Relaxed structures: W(110) on Al2O3(11−20) (corundum structure)

The metal film is strained to fit the substrate, and the learned potential PET-MAD placed it. DFT then relaxed the substrate's upper half and the film's two nearest planes, with the rest of the film rigid.

The substrate's slab alone (32 Al and 48 O atoms), relaxed in r2SCAN+rVV10:
80
Lattice="-6.4652 5.094 0 -7.5065 -5.094 0 0 0 28.394" pbc="T T F"
O -8.734 -0.003 5.5
O -1.748 -0.003 5.5
O -6.476 -1.809 5.753
O -10.989 1.808 5.752
O -4.003 1.808 5.752
O -5.955 3.285 5.753
Al -8.089 -1.332 6.388
Al -9.378 1.327 6.387
Al -2.392 1.327 6.387
Al -7.568 3.762 6.388
Al -6.262 -3.488 6.475
Al -11.724 -1.608 6.476
Al -4.738 -1.608 6.476
Al -5.741 1.606 6.475
O -8.024 -3.317 7.043
O -9.964 -1.778 7.046
O -2.978 -1.778 7.046
O -7.503 1.777 7.043
O -12.226 0 7.277
O -5.24 0 7.277
O -5.5 -2.547 7.971
O -4.98 2.546 7.971
O -7.736 -0.761 8.097
O -9.729 0.761 8.097
O -2.744 0.761 8.097
O -7.215 4.333 8.097
Al -8.445 -4.03 8.76
Al -9.541 -1.064 8.76
Al -2.555 -1.064 8.76
Al -6.073 -1.021 8.82
Al -11.392 1.021 8.821
Al -4.406 1.021 8.821
Al -7.925 1.064 8.76
Al -5.553 4.073 8.82
O -6.75 -4.314 9.521
O -11.235 -0.78 9.521
O -4.249 -0.781 9.521
O -6.23 0.78 9.521
O -8.993 -2.547 9.713
O -8.472 2.547 9.713
O -8.732 0 10.282
O -1.747 0 10.282
O -6.49 -1.76 10.479
O -10.975 1.76 10.479
O -3.99 1.76 10.479
O -5.969 3.334 10.479
Al -6.334 -3.57 11.158
Al -11.652 -1.524 11.157
Al -8.186 -1.483 11.224
Al -4.666 -1.524 11.157
Al -9.279 1.482 11.224
Al -5.813 1.524 11.158
Al -2.293 1.482 11.224
Al -7.666 3.611 11.224
O -7.997 -3.309 11.88
O -9.989 -1.786 11.88
O -3.003 -1.786 11.88
O -7.476 1.785 11.88
O -12.226 0 12.009
O -5.24 0 12.009
O -5.5 -2.548 12.713
O -4.979 2.546 12.713
O -7.764 -0.77 12.94
O -9.702 0.769 12.938
O -2.716 0.769 12.938
O -7.243 4.324 12.94
Al -6.001 -0.942 13.507
Al -11.463 0.94 13.507
Al -4.478 0.94 13.507
Al -5.481 4.152 13.507
Al -8.348 -3.88 13.594
Al -9.637 -1.217 13.595
Al -2.651 -1.217 13.595
Al -7.828 1.214 13.594
O -6.737 -4.359 14.23
O -11.248 -0.736 14.23
O -4.262 -0.736 14.23
O -6.217 0.734 14.23
O -8.993 -2.549 14.48
O -8.472 2.545 14.48

The strained film alone (40 W atoms), relaxed in r2SCAN+rVV10:
40
Lattice="-6.4652 5.094 0 -7.5065 -5.094 0 0 0 28.394" pbc="T T F"
W -7.145 -4.496 16.768
W -8.98 -1.949 16.768
W -6.186 -1.949 16.768
W -3.391 -1.949 16.768
W -10.816 0.598 16.768
W -8.021 0.598 16.768
W -5.227 0.598 16.768
W -2.433 0.598 16.768
W -7.062 3.145 16.768
W -4.268 3.145 16.768
W -8.061 -3.224 18.917
W -5.267 -3.224 18.917
W -12.691 -0.677 18.917
W -9.897 -0.677 18.917
W -7.102 -0.677 18.917
W -4.308 -0.677 18.917
W -1.514 -0.677 18.917
W -8.938 1.87 18.917
W -6.143 1.87 18.917
W -3.349 1.87 18.917
W -7.143 -4.497 21.154
W -8.979 -1.95 21.154
W -6.184 -1.95 21.154
W -3.39 -1.95 21.154
W -10.814 0.597 21.154
W -8.02 0.597 21.154
W -5.225 0.597 21.154
W -2.431 0.597 21.154
W -7.061 3.144 21.154
W -4.267 3.144 21.154
W -8.061 -3.224 23.39
W -5.267 -3.224 23.39
W -12.691 -0.677 23.39
W -9.896 -0.677 23.39
W -7.102 -0.677 23.39
W -4.308 -0.677 23.39
W -1.513 -0.677 23.39
W -8.938 1.87 23.39
W -6.143 1.87 23.39
W -3.349 1.87 23.39
